Relaxed structures: F-43m ZnS(110) on R-3c CaCO3(21-34)

4 cells of ZnS(110) on 1 of CaCO3(21-34), with [1-12] along [01-1-1]; the film is strained by +2.0% and −4.4% in the plane and +1.5% along its normal. The learned potential PET-MAD placed the film on the substrate, for up to three pairs of terminations. DFT then relaxed up to 6 Å on each side of the interface, with the rest of the substrate held and the rest of the film rigid, and the same atoms of each slab alone.

The strained slab of F-43m ZnS(110) alone (40 S and 40 Zn atoms), relaxed in r2SCAN+rVV10:
80
Lattice="6.2966 0 0 -2.316 12.6335 0 0 0 30.72" pbc="T T F"
S 1.908 0.487 6.553
S -0.245 3.644 6.554
S 3.899 6.802 6.555
S 1.745 9.961 6.555
Zn -0.025 1.481 7.113
Zn 4.119 4.639 7.115
Zn 1.967 7.798 7.115
Zn -0.187 10.957 7.114
Zn 2.83 1.224 8.535
Zn 0.677 4.381 8.535
Zn 4.821 7.54 8.536
Zn 2.667 10.7 8.536
S 4.986 0.409 8.647
S 2.832 3.567 8.647
S 0.679 6.723 8.646
S -1.474 9.883 8.646
S 1.85 0.427 10.523
S -0.305 3.584 10.523
S 3.838 6.743 10.524
S 1.685 9.902 10.525
Zn 5.989 1.249 10.57
Zn 3.835 4.408 10.569
Zn 1.682 7.566 10.57
Zn -0.471 10.726 10.57
S 4.982 0.414 12.47
Zn 2.829 1.238 12.47
S 2.828 3.573 12.47
Zn 0.676 4.396 12.47
S 0.675 6.731 12.47
Zn 4.819 7.555 12.47
S -1.478 9.889 12.47
Zn 2.666 10.713 12.47
S 1.833 0.414 14.398
Zn 5.977 1.238 14.398
S -0.32 3.573 14.398
Zn 3.824 4.396 14.398
S 3.824 6.731 14.398
Zn 1.671 7.555 14.398
S 1.67 9.889 14.398
Zn -0.482 10.713 14.398
S 4.982 0.414 16.326
Zn 2.829 1.238 16.326
S 2.828 3.573 16.326
Zn 0.676 4.396 16.326
S 0.675 6.731 16.326
Zn 4.819 7.555 16.326
S -1.478 9.889 16.326
Zn 2.666 10.713 16.326
S 1.833 0.414 18.254
Zn 5.977 1.238 18.254
S -0.32 3.573 18.254
Zn 3.824 4.396 18.254
S 3.824 6.731 18.254
Zn 1.671 7.555 18.254
S 1.67 9.889 18.254
Zn -0.482 10.713 18.254
S 4.995 0.424 20.201
Zn 2.838 1.247 20.153
S 2.842 3.583 20.201
Zn 0.685 4.406 20.153
S 0.689 6.741 20.201
Zn 4.828 7.564 20.153
S -1.464 9.899 20.201
Zn 2.675 10.722 20.153
S 1.835 0.407 22.078
S -0.319 3.565 22.078
S 3.825 6.723 22.078
S 1.672 9.882 22.078
Zn 5.975 1.223 22.187
Zn 3.822 4.381 22.187
Zn 1.669 7.539 22.187
Zn -0.484 10.698 22.187
Zn 3.121 1.479 23.606
Zn 0.968 4.638 23.606
Zn -1.186 7.796 23.606
Zn 2.958 10.955 23.606
S 5.054 0.484 24.167
S 2.901 3.642 24.167
S 0.748 6.801 24.167
S -1.405 9.959 24.167
